Relaxed crystal structures

NaHf2VF11 (C2/m), relaxed in PBE:
{"group": "C2/m", "cell": {"a": 9.239, "b": 6.839, "c": 7.836, "beta": 115.95}, "sites": [["Na", "2a", 0, 0, 0], ["Hf", "4i", 0.495, 0, 0.7645], ["V", "2c", 0, 0, 0.5], ["F", "2d", 0, 0.5, 0.5], ["F", "4g", 0, 0.3311, 0], ["F", "4i", 0.2506, 0, 0.6461], ["F", "4i", 0.2689, 0, 0.112], ["F", "8j", 0.0131, 0.2081, 0.3091]]}

VOF (P21/c), relaxed in PBE:
{"group": "P2_1/c", "cell": {"a": 6.143, "b": 4.674, "c": 5.587, "beta": 123.05}, "sites": [["V", "4e", 0.2208, 0.0246, 0.9792], ["O", "4e", 0.0979, 0.1954, 0.1949], ["F", "4e", 0.4016, 0.6956, 0.2996]]}

LiCrVF6 (P42nm), relaxed in PBE:
{"group": "P4_2nm", "cell": {"a": 4.723, "c": 9.292}, "sites": [["Li", "2a", 0, 0, 0], ["V", "2a", 0, 0, 0.3303], ["Cr", "2a", 0, 0, 0.6684], ["F", "4c", 0.3086, 0.3086, 0.0035], ["F", "4c", 0.3048, 0.3048, 0.3297], ["F", "4c", 0.2982, 0.2982, 0.6673]]}

FeVO2F4 (Pc), relaxed in PBE:
{"group": "Pc", "cell": {"a": 7.609, "b": 5.296, "c": 5.489, "beta": 90.67}, "sites": [["Fe", "2a", 0, 0.75, 0], ["V", "2a", 0.5, 0.7497, 0.0724], ["F", "2a", 0.028, 0.5398, 0.2877], ["F", "2a", 0.9721, 0.9607, 0.7125], ["F", "2a", 0.7462, 0.694, 0.0024], ["F", "2a", 0.2538, 0.8058, -0.0056], ["O", "2a", 0.4758, 0.507, 0.2522], ["O", "2a", 0.5243, 0.0089, 0.7546]]}

LiNiVF6 (P42nm), relaxed in PBE:
{"group": "P4_2nm", "cell": {"a": 4.688, "c": 9.215}, "sites": [["Li", "2a", 0, 0, 0], ["Ni", "2a", 0, 0, 0.3321], ["V", "2a", 0, 0, 0.6688], ["F", "4c", 0.3067, 0.3067, 0.008], ["F", "4c", 0.305, 0.305, 0.328], ["F", "4c", 0.2908, 0.2908, 0.6671]]}
